Relaxed structures: Pm-3m LaSn3(100) on Fm-3m NaF(100)

1 cell of LaSn3(100) on 2 of NaF(100), with [001] along [001]; the film is strained by −4.9% and −4.9% in the plane and +5.4% along its normal. The learned potential PET-MAD placed the film on the substrate, for up to three pairs of terminations. DFT then relaxed up to 6 Å on each side of the interface, with the rest of the substrate held and the rest of the film rigid, and the same atoms of each slab alone.

The interface (16 F, 3 La, 16 Na and 9 Sn atoms), relaxed in r2SCAN+rVV10:
44
Lattice="3.2144 3.2144 0 -3.2144 3.2144 0 0 0 46.08" pbc="T T F"
F -3.212 3.213 7.14
F 0.002 3.213 7.14
Na -1.607 4.819 7.176
Na 1.608 4.819 7.176
Na -3.209 3.217 9.45
Na 0.006 3.217 9.45
F -1.6 1.611 9.456
F -1.6 4.825 9.456
F 0 0 11.744
Na -1.607 1.607 11.744
Na 1.607 1.607 11.744
F 0 3.214 11.744
Na 0 0 14.017
F -1.607 1.607 14.017
F 1.607 1.607 14.017
Na 0 3.214 14.017
F 0 0 16.29
Na -1.607 1.607 16.29
Na 1.607 1.607 16.29
F 0 3.214 16.29
Na 0.002 0.001 18.582
F -1.606 1.608 18.558
F 1.608 1.608 18.595
Na 0.001 3.216 18.582
Na -1.608 1.609 20.826
F 0 0.001 20.88
Na 1.606 1.608 20.9
F 0 3.216 20.88
F -1.605 1.609 22.977
Na 0.002 0.001 23.229
Na 0.002 3.216 23.229
F 1.609 1.609 23.52
Sn -1.605 1.609 25.989
La -1.604 4.823 26.199
Sn -3.211 3.215 28.59
Sn 0.004 3.215 28.59
Sn -1.604 1.607 31.082
La -1.604 4.821 31.082
Sn -3.211 3.214 33.602
Sn 0.004 3.214 33.602
La 1.609 1.612 35.991
Sn -1.601 1.616 36.838
Sn 0.01 0.016 38.974
Sn 0.007 3.228 38.973

The strained slab of Pm-3m LaSn3(100) alone (3 La and 9 Sn atoms), relaxed in r2SCAN+rVV10:
12
Lattice="3.2144 3.2144 0 -3.2144 3.2144 0 0 0 25.92" pbc="T T F"
Sn -1.589 1.598 6.345
La -1.589 4.813 6.625
Sn -3.192 3.205 8.967
Sn 0.023 3.206 8.967
Sn -1.584 1.597 11.44
La -1.584 4.811 11.44
Sn -3.191 3.204 13.96
Sn 0.024 3.204 13.96
La -1.586 4.816 16.348
Sn -1.581 1.606 17.195
Sn -3.185 3.22 19.332
Sn 0.027 3.218 19.33

The interface (16 F, 3 La, 16 Na and 9 Sn atoms), relaxed in r2SCAN+rVV10:
44
Lattice="3.2144 3.2144 0 -3.2144 3.2144 0 0 0 46.08" pbc="T T F"
F -3.212 3.213 7.043
F 0.002 3.213 7.043
Na -1.607 4.819 7.079
Na 1.608 4.819 7.079
F -1.6 1.611 9.359
Na -3.209 3.217 9.353
Na 0.006 3.217 9.353
F -1.6 4.825 9.359
F 0 0 11.647
Na -1.607 1.607 11.647
Na 1.607 1.607 11.647
F 0 3.214 11.647
Na 0 0 13.92
F -1.607 1.607 13.92
F 1.607 1.607 13.92
Na 0 3.214 13.92
F 0 0 16.193
Na -1.607 1.607 16.193
Na 1.607 1.607 16.193
F 0 3.214 16.193
F -1.595 1.616 18.482
Na -3.203 3.223 18.478
Na 0.011 3.223 18.478
F -1.596 4.83 18.482
Na -1.58 1.627 20.765
F -3.188 3.233 20.766
F 0.027 3.234 20.768
Na -1.58 4.841 20.767
Na -3.173 3.247 23.035
Na 0.044 3.249 23.043
F -1.567 1.639 23.062
F -1.568 4.852 23.065
Sn -0.651 2.438 26.37
Sn -0.574 5.726 26.391
Sn -2.096 4.215 28.692
La 1.107 4.203 29.258
Sn -0.496 2.6 31.638
Sn -0.496 5.814 31.638
Sn -2.103 4.207 34.158
La 1.112 4.207 34.158
Sn -0.499 2.603 36.595
Sn -0.493 5.821 36.595
Sn -2.12 4.204 39.005
La 1.095 4.205 38.982

The strained slab of Pm-3m LaSn3(100) alone (3 La and 9 Sn atoms), relaxed in r2SCAN+rVV10:
12
Lattice="3.2144 3.2144 0 -3.2144 3.2144 0 0 0 25.92" pbc="T T F"
Sn -0.473 2.623 6.699
Sn -0.478 5.837 6.7
Sn -2.087 4.222 9.021
La 1.128 4.223 9.57
Sn -0.479 2.615 11.958
Sn -0.479 5.829 11.958
Sn -2.087 4.222 14.479
La 1.128 4.222 14.479
Sn -0.483 2.618 16.916
Sn -0.477 5.836 16.915
Sn -2.104 4.219 19.325
La 1.112 4.22 19.303
